Relaxed structures: Pnnm CaCl2(010) on P3221 SiO2(10-10)

4 cells of CaCl2(010) on 4 of SiO2(10-10), with [101] along [1-21-3]; the film is strained by +5.0% and −2.8% in the plane and −1.3% along its normal. The learned potential PET-MAD placed the film on the substrate, for up to three pairs of terminations. DFT then relaxed up to 6 Å on each side of the interface, with the rest of the substrate held and the rest of the film rigid, and the same atoms of each slab alone.

The interface (24 Ca, 48 Cl, 120 O and 60 Si atoms), relaxed in r2SCAN+rVV10:
252
Lattice="4.874 5.3827 0 -9.748 10.7655 0 0 0 53.76" pbc="T T F"
O -0.401 4.505 6.616
O -5.275 9.888 6.616
O -0.401 9.888 6.616
O -5.275 15.271 6.616
Si -0.031 3.753 7.867
Si -4.905 9.136 7.867
Si -0.031 9.136 7.867
Si -4.905 14.519 7.867
O -0.739 2.419 8.409
O -5.613 7.802 8.409
O -0.739 7.802 8.409
O -5.613 13.184 8.409
O -3.799 4.196 8.963
O 1.075 4.196 8.963
O -8.673 9.578 8.963
O -3.799 9.578 8.963
O -2.746 6.56 9.553
O 2.128 6.56 9.553
O -7.62 11.943 9.553
O -2.746 11.943 9.553
Si -1.279 1.794 9.799
Si -6.153 7.177 9.799
Si -1.279 7.177 9.799
Si -6.153 12.559 9.799
Si -3.714 5.38 10.075
Si 1.16 5.38 10.075
Si -8.588 10.763 10.075
Si -3.714 10.763 10.075
O -0.319 0.599 10.305
O -5.193 5.982 10.305
O -0.319 5.982 10.305
O -5.193 11.364 10.305
O -1.312 2.972 10.902
O -6.186 8.355 10.902
O -1.312 8.355 10.902
O -6.186 13.738 10.902
O -3.178 4.76 11.458
O 1.696 4.76 11.458
O -8.052 10.143 11.458
O -3.178 10.143 11.458
Si -2.255 3.579 12.062
Si 2.619 3.579 12.062
Si -7.129 8.961 12.062
Si -2.255 8.961 12.062
O 1.676 2.396 12.626
O -3.198 7.778 12.626
O 1.676 7.778 12.626
O -3.198 13.161 12.626
O -1.33 4.193 13.226
O 3.544 4.193 13.226
O -6.204 9.575 13.226
O -1.33 9.575 13.226
O -0.345 1.19 13.795
O -5.219 6.573 13.795
O -0.345 6.573 13.795
O -5.219 11.956 13.795
Si 1.132 1.794 14.021
Si -3.742 7.177 14.021
Si 1.132 7.177 14.021
Si -3.742 12.56 14.021
Si -1.305 5.383 14.321
Si 3.569 5.383 14.321
Si -6.179 10.765 14.321
Si -1.305 10.765 14.321
O -2.782 5.987 14.547
O 2.092 5.987 14.547
O -7.656 11.37 14.547
O -2.782 11.37 14.547
O 1.107 2.984 15.115
O -3.767 8.367 15.115
O 1.107 8.367 15.115
O -3.767 13.75 15.115
O -0.762 4.779 15.713
O 4.112 4.779 15.713
O -5.636 10.161 15.713
O -0.762 10.161 15.713
Si 0.173 3.588 16.281
Si -4.701 8.971 16.281
Si 0.173 8.971 16.281
Si -4.701 14.354 16.281
O -0.762 2.398 16.85
O -5.636 7.781 16.85
O -0.762 7.781 16.85
O -5.636 13.164 16.85
O -3.767 4.193 17.448
O 1.107 4.193 17.448
O -8.641 9.575 17.448
O -3.767 9.575 17.448
O -2.782 6.573 18.016
O 2.092 6.573 18.016
O -7.656 11.956 18.016
O -2.782 11.956 18.016
Si -1.305 1.794 18.242
Si -6.179 7.177 18.242
Si -1.305 7.177 18.242
Si -6.179 12.56 18.242
Si -3.742 5.383 18.542
Si 1.132 5.383 18.542
Si -8.616 10.765 18.542
Si -3.742 10.765 18.542
O -0.345 0.604 18.768
O -5.219 5.987 18.768
O -0.345 5.987 18.768
O -5.219 11.37 18.768
O -1.33 2.984 19.336
O -6.204 8.367 19.336
O -1.33 8.367 19.336
O -6.204 13.75 19.336
O -3.199 4.779 19.934
O 1.675 4.779 19.934
O -8.073 10.161 19.934
O -3.199 10.161 19.934
Si -2.264 3.588 20.502
Si 2.61 3.588 20.502
Si -7.138 8.971 20.502
Si -2.264 8.971 20.502
O 1.675 2.398 21.071
O -3.199 7.781 21.071
O 1.675 7.781 21.071
O -3.199 13.164 21.071
O -1.33 4.193 21.669
O 3.544 4.193 21.669
O -6.204 9.575 21.669
O -1.33 9.575 21.669
O -0.345 1.19 22.237
O -5.219 6.573 22.237
O -0.345 6.573 22.237
O -5.219 11.956 22.237
Si 1.132 1.794 22.463
Si -3.742 7.177 22.463
Si 1.132 7.177 22.463
Si -3.742 12.56 22.463
Si -6.189 10.793 22.728
Si -1.325 10.774 22.743
Si -1.276 5.337 22.811
Si 3.581 5.37 22.776
O -2.753 5.996 23.012
O 2.109 6.012 23.006
O -7.671 11.353 22.963
O -2.8 11.359 22.986
O -3.75 13.792 23.45
O -3.712 8.389 23.545
O 1.088 2.951 23.561
O 1.036 8.35 23.701
O 4.088 4.689 24.146
O -0.832 10.179 24.141
O -5.503 10.364 24.109
O -0.798 4.576 24.185
Si -4.598 9.169 24.635
Si -4.557 14.405 24.688
Si 0.122 3.342 24.792
Si 0.303 9.289 24.842
O -5.687 8.12 25.183
O -0.641 2.069 25.436
O -8.244 9.758 25.452
O -5.165 13.195 25.547
O -3.727 5.061 25.713
O -3.634 9.749 25.807
O 1.16 3.749 25.965
O -0.454 8.449 25.995
O 0.209 6.038 26.442
O -6.981 11.736 26.528
O -2.453 12.062 26.456
O 2.862 5.616 26.576
Si -6.238 7.842 26.661
Si 1.419 5.056 26.817
Si -7.878 10.461 26.841
Si -0.809 1.296 26.915
Si -3.381 10.861 26.936
Si -3.684 6.072 26.976
Si -5.747 12.664 26.975
O -2.26 6.828 27.078
Si -0.651 7.256 27.06
O -4.889 7.132 27.325
O -9.297 11.082 27.347
O -6.853 9.169 27.452
O -4.716 11.463 27.594
O -1.307 2.276 28.044
O -5.931 13.808 28.015
Cl -2.468 9.916 28.511
O -0.203 7.485 28.573
Cl -3.765 4.927 28.711
Cl 1.141 4.642 28.869
Ca 2.102 7.477 29.587
Cl -7.406 11.458 29.72
Ca -1.699 6.522 29.924
Ca -5.132 10.181 29.973
Ca -6.307 13.979 30.097
Cl -4.104 12.495 30.859
Cl 3.862 5.744 31.055
Cl -3.366 8.214 31.138
Cl -1.817 4.128 31.161
Cl 0.252 6.998 31.806
Cl -0.819 10.957 31.959
Cl 1.744 3.05 32.242
Cl -6.52 9.638 32.3
Ca -8.729 11.3 32.986
Ca -2.582 12.637 33.15
Ca -1.503 8.733 33.205
Ca -0.234 4.587 33.28
Cl -0.978 2.21 34.222
Cl -2.197 6.247 34.222
Cl -3.415 10.284 34.222
Cl -4.634 14.321 34.222
Cl 1.459 4.904 35.299
Cl -5.852 7.596 35.299
Cl 0.241 8.941 35.299
Cl -7.07 11.633 35.299
Ca -3.875 5.952 36.357
Ca 2.218 7.298 36.357
Ca -5.093 9.989 36.357
Ca -6.312 14.027 36.357
Cl -1.894 4.311 37.411
Cl 4.198 5.656 37.411
Cl -3.113 8.348 37.411
Cl -4.331 12.385 37.411
Cl 1.762 2.962 38.497
Cl 0.543 6.999 38.497
Cl -6.768 9.691 38.497
Cl -0.675 11.036 38.497
Ca -0.219 4.604 39.551
Ca -1.438 8.641 39.551
Ca -8.749 11.332 39.551
Ca -2.656 12.678 39.551
Cl -0.978 2.21 40.608
Cl -2.197 6.247 40.608
Cl -3.415 10.284 40.608
Cl -4.634 14.321 40.608
Cl 1.459 4.904 41.685
Cl -5.852 7.596 41.685
Cl 0.241 8.941 41.685
Cl -7.07 11.633 41.685
Ca -3.88 5.961 42.734
Ca 2.213 7.307 42.734
Ca -5.098 9.998 42.734
Ca -6.317 14.036 42.734
Cl -1.841 4.347 43.713
Cl 4.251 5.693 43.713
Cl -3.06 8.384 43.713
Cl -4.278 12.421 43.713
Cl 1.885 2.994 44.951
Cl 0.667 7.032 44.951
Cl -6.644 9.723 44.951
Cl -0.552 11.069 44.951
Ca -0.261 4.573 45.887
Ca -1.48 8.61 45.887
Ca -8.791 11.301 45.887
Ca -2.698 12.647 45.887
Cl -0.645 2.257 47.143
Cl -1.864 6.294 47.143
Cl -3.082 10.331 47.143
Cl -4.301 14.368 47.143

The strained slab of Pnnm CaCl2(010) alone (24 Ca and 48 Cl atoms), relaxed in r2SCAN+rVV10:
72
Lattice="4.874 5.3827 0 -9.748 10.7655 0 0 0 32" pbc="T T F"
Cl 1.811 4.954 6.797
Cl -5.499 7.643 6.803
Cl 0.593 8.99 6.796
Cl -6.718 11.682 6.801
Ca -3.914 5.921 8.071
Ca 2.178 7.268 8.072
Ca -5.133 9.958 8.073
Ca -6.351 13.995 8.073
Cl -1.77 4.342 9.02
Cl 4.322 5.688 9.019
Cl -2.989 8.378 9.019
Cl -4.206 12.415 9.02
Cl 1.811 3.008 10.243
Cl 0.59 7.044 10.242
Cl -6.72 9.736 10.243
Cl -0.628 11.082 10.24
Ca -0.221 4.625 11.234
Ca -1.439 8.662 11.233
Ca -8.751 11.354 11.233
Ca -2.658 12.699 11.234
Cl -0.975 2.22 12.283
Cl -2.193 6.257 12.283
Cl -3.412 10.294 12.283
Cl -4.63 14.331 12.283
Cl 1.463 4.915 13.36
Cl -5.848 7.606 13.36
Cl 0.244 8.952 13.36
Cl -7.067 11.643 13.36
Ca -3.871 5.963 14.418
Ca 2.221 7.308 14.418
Ca -5.09 10 14.418
Ca -6.308 14.037 14.418
Cl -1.891 4.321 15.472
Cl 4.202 5.667 15.472
Cl -3.109 8.358 15.472
Cl -4.328 12.395 15.472
Cl 1.765 2.973 16.558
Cl 0.547 7.01 16.558
Cl -6.764 9.701 16.558
Cl -0.672 11.047 16.558
Ca -0.216 4.614 17.612
Ca -1.434 8.651 17.612
Ca -8.745 11.343 17.612
Ca -2.653 12.688 17.612
Cl -0.975 2.22 18.669
Cl -2.193 6.257 18.669
Cl -3.412 10.294 18.669
Cl -4.63 14.331 18.669
Cl 1.463 4.915 19.746
Cl -5.848 7.606 19.746
Cl 0.244 8.952 19.746
Cl -7.067 11.643 19.746
Ca -3.876 5.972 20.795
Ca 2.216 7.317 20.795
Ca -5.095 10.009 20.795
Ca -6.313 14.046 20.795
Cl -1.838 4.358 21.774
Cl 4.255 5.703 21.774
Cl -3.056 8.395 21.774
Cl -4.275 12.432 21.774
Cl 1.889 3.005 23.012
Cl 0.67 7.042 23.012
Cl -6.641 9.733 23.012
Cl -0.548 11.079 23.012
Ca -0.258 4.583 23.948
Ca -1.476 8.62 23.948
Ca -8.787 11.312 23.948
Ca -2.695 12.657 23.948
Cl -0.642 2.267 25.204
Cl -1.86 6.304 25.204
Cl -3.079 10.341 25.204
Cl -4.297 14.379 25.204

The interface (24 Ca, 48 Cl, 120 O and 60 Si atoms), relaxed in r2SCAN+rVV10:
252
Lattice="4.874 5.3827 0 -9.748 10.7655 0 0 0 53.76" pbc="T T F"
O 0.984 3.945 6.99
O -3.89 9.328 6.99
O 0.984 9.328 6.99
O -3.89 14.711 6.99
O -2.121 6.143 7.229
O 2.752 6.143 7.229
O -6.995 11.526 7.229
O -2.121 11.526 7.229
Si -3.406 5.165 7.779
Si 1.468 5.165 7.779
Si -8.28 10.547 7.779
Si -3.406 10.547 7.779
Si -1.035 1.584 7.997
Si -5.909 6.967 7.997
Si -1.035 6.967 7.997
Si -5.909 12.349 7.997
O 0.406 1.032 8.086
O -4.468 6.415 8.086
O 0.406 6.415 8.086
O -4.468 11.797 8.086
O -1.316 2.802 8.941
O -6.19 8.185 8.941
O -1.316 8.185 8.941
O -6.19 13.567 8.941
O -2.904 4.863 9.344
O 1.97 4.863 9.344
O -7.778 10.246 9.344
O -2.904 10.246 9.344
Si -2.238 3.586 10.039
Si 2.636 3.586 10.039
Si -7.112 8.969 10.039
Si -2.238 8.969 10.039
O 1.626 2.47 10.614
O -3.248 7.852 10.614
O 1.626 7.852 10.614
O -3.248 13.235 10.614
O -1.302 4.16 11.225
O 3.572 4.16 11.225
O -6.176 9.543 11.225
O -1.302 9.543 11.225
O -0.342 1.18 11.748
O -5.216 6.563 11.748
O -0.342 6.563 11.748
O -5.216 11.946 11.748
Si 1.129 1.802 11.993
Si -3.745 7.185 11.993
Si 1.129 7.185 11.993
Si -3.745 12.568 11.993
Si -1.305 5.383 12.294
Si 3.569 5.383 12.294
Si -6.179 10.765 12.294
Si -1.305 10.765 12.294
O -2.782 5.987 12.52
O 2.092 5.987 12.52
O -7.656 11.37 12.52
O -2.782 11.37 12.52
O 1.107 2.984 13.088
O -3.767 8.367 13.088
O 1.107 8.367 13.088
O -3.767 13.75 13.088
O -0.762 4.779 13.686
O 4.112 4.779 13.686
O -5.636 10.161 13.686
O -0.762 10.161 13.686
Si 0.173 3.588 14.255
Si -4.701 8.971 14.255
Si 0.173 8.971 14.255
Si -4.701 14.354 14.255
O -0.762 2.398 14.823
O -5.636 7.781 14.823
O -0.762 7.781 14.823
O -5.636 13.164 14.823
O -3.767 4.193 15.421
O 1.107 4.193 15.421
O -8.641 9.575 15.421
O -3.767 9.575 15.421
O -2.782 6.573 15.989
O 2.092 6.573 15.989
O -7.656 11.956 15.989
O -2.782 11.956 15.989
Si -1.305 1.794 16.215
Si -6.179 7.177 16.215
Si -1.305 7.177 16.215
Si -6.179 12.56 16.215
Si -3.742 5.383 16.515
Si 1.132 5.383 16.515
Si -8.616 10.765 16.515
Si -3.742 10.765 16.515
O -0.345 0.604 16.741
O -5.219 5.987 16.741
O -0.345 5.987 16.741
O -5.219 11.37 16.741
O -1.33 2.984 17.309
O -6.204 8.367 17.309
O -1.33 8.367 17.309
O -6.204 13.75 17.309
O -3.199 4.779 17.907
O 1.675 4.779 17.907
O -8.073 10.161 17.907
O -3.199 10.161 17.907
Si -2.264 3.588 18.476
Si 2.61 3.588 18.476
Si -7.138 8.971 18.476
Si -2.264 8.971 18.476
O 1.675 2.398 19.044
O -3.199 7.781 19.044
O 1.675 7.781 19.044
O -3.199 13.164 19.044
O -1.33 4.193 19.642
O 3.544 4.193 19.642
O -6.204 9.575 19.642
O -1.33 9.575 19.642
O -0.345 1.19 20.21
O -5.219 6.573 20.21
O -0.345 6.573 20.21
O -5.219 11.956 20.21
Si 1.132 1.794 20.436
Si -3.742 7.177 20.436
Si 1.132 7.177 20.436
Si -3.742 12.56 20.436
Si -1.305 5.383 20.736
Si 3.569 5.383 20.736
Si -6.179 10.765 20.736
Si -1.305 10.765 20.736
O -2.782 5.987 20.962
O 2.092 5.987 20.962
O -7.656 11.37 20.962
O -2.782 11.37 20.962
O 1.107 2.984 21.53
O -3.767 8.367 21.53
O 1.107 8.367 21.53
O -3.767 13.75 21.53
O -0.764 4.77 22.125
O 4.129 4.807 22.127
O -5.673 10.106 22.13
O -0.782 10.16 22.129
Si 0.217 3.628 22.725
Si -4.645 8.999 22.712
Si 0.152 8.965 22.682
Si -4.693 14.375 22.694
O -0.803 7.763 23.213
O -5.66 13.191 23.219
O -5.378 7.724 23.399
O -0.691 2.511 23.458
O -3.791 4.251 23.822
O 1.198 4.318 23.806
O -8.618 9.584 23.848
O -3.677 9.722 23.773
O -2.71 12.131 24.318
O 2.142 6.67 24.546
O -7.622 11.947 24.455
O -2.819 6.619 24.614
Si -6.171 12.617 24.638
Si -6.109 7.23 24.736
Si -1.303 7.227 24.662
Si -1.228 1.823 24.821
Si -3.66 10.925 24.85
Si -3.702 5.325 25.019
Si 1.171 5.447 24.965
Si -8.564 10.738 24.986
O -0.328 6.034 25.147
O -5.138 11.469 25.125
O -0.294 0.572 25.218
O -0.446 11.19 25.331
O -1.205 8.51 25.624
O -6.2 13.847 25.682
O -6.05 8.406 25.81
O -1.248 2.875 26.048
O -2.939 10.397 26.188
O -3.195 4.588 26.328
O -8 10.081 26.332
O 1.653 4.79 26.361
Si -1.459 9.851 26.473
Si 2.586 3.559 26.905
Si -6.914 9.105 27.033
Si -2.17 3.617 27.159
O 1.889 2.405 27.683
O -0.865 9.936 27.867
Cl -5.562 10.448 27.994
O -2.505 13.487 28.118
Cl -0.998 4.972 28.195
O 1.928 8.13 28.225
Cl 3.825 4.568 28.291
Cl -3.826 7.122 28.655
Ca 1.611 6.214 29.384
Ca 0.525 9.943 29.485
Ca -7.217 12.586 29.675
Ca -5.992 8.166 29.839
Cl -0.3 7.551 30.666
Cl -7.745 10.21 30.736
Cl 1.061 3.794 30.785
Cl -1.663 11.145 30.768
Cl 3.494 6.322 31.379
Cl -5.185 12.887 31.503
Cl -2.758 4.789 31.701
Cl -4.249 8.806 31.897
Ca -2.125 7.238 32.725
Ca -0.828 3.217 32.781
Ca -3.354 11.195 32.815
Ca -4.579 15.262 32.783
Cl 1.075 1.531 33.838
Cl -0.144 5.568 33.838
Cl -7.455 8.259 33.838
Cl -1.362 9.605 33.838
Cl -2.581 2.873 34.914
Cl 3.512 4.219 34.914
Cl -3.799 6.91 34.914
Cl -5.018 10.947 34.914
Ca 1.535 5.862 35.973
Ca -5.776 8.554 35.973
Ca 0.316 9.899 35.973
Ca -6.995 12.591 35.973
Cl 0.773 3.467 37.027
Cl -0.446 7.504 37.027
Cl -7.757 10.195 37.027
Cl -1.664 11.541 37.027
Cl -2.883 4.815 38.112
Cl 3.209 6.161 38.112
Cl -4.102 8.852 38.112
Cl -5.32 12.889 38.112
Ca -0.902 3.174 39.167
Ca -2.121 7.211 39.167
Ca -3.339 11.248 39.167
Ca -4.558 15.285 39.167
Cl 1.075 1.531 40.224
Cl -0.144 5.568 40.224
Cl -7.455 8.259 40.224
Cl -1.362 9.605 40.224
Cl -2.581 2.873 41.3
Cl 3.512 4.219 41.3
Cl -3.799 6.91 41.3
Cl -5.018 10.947 41.3
Ca 1.54 5.853 42.35
Ca -5.771 8.545 42.35
Ca 0.321 9.89 42.35
Ca -6.99 12.582 42.35
Cl 0.719 3.43 43.328
Cl -0.499 7.467 43.328
Cl -7.81 10.159 43.328
Cl -1.718 11.504 43.328
Cl -3.007 4.783 44.566
Cl 3.085 6.129 44.566
Cl -4.226 8.82 44.566
Cl -5.444 12.857 44.566
Ca -0.86 3.205 45.503
Ca -2.079 7.242 45.503
Ca -3.297 11.279 45.503
Ca -4.516 15.316 45.503
Cl 0.742 1.484 46.759
Cl -0.477 5.521 46.759
Cl -1.695 9.558 46.759
Cl -2.914 13.595 46.759
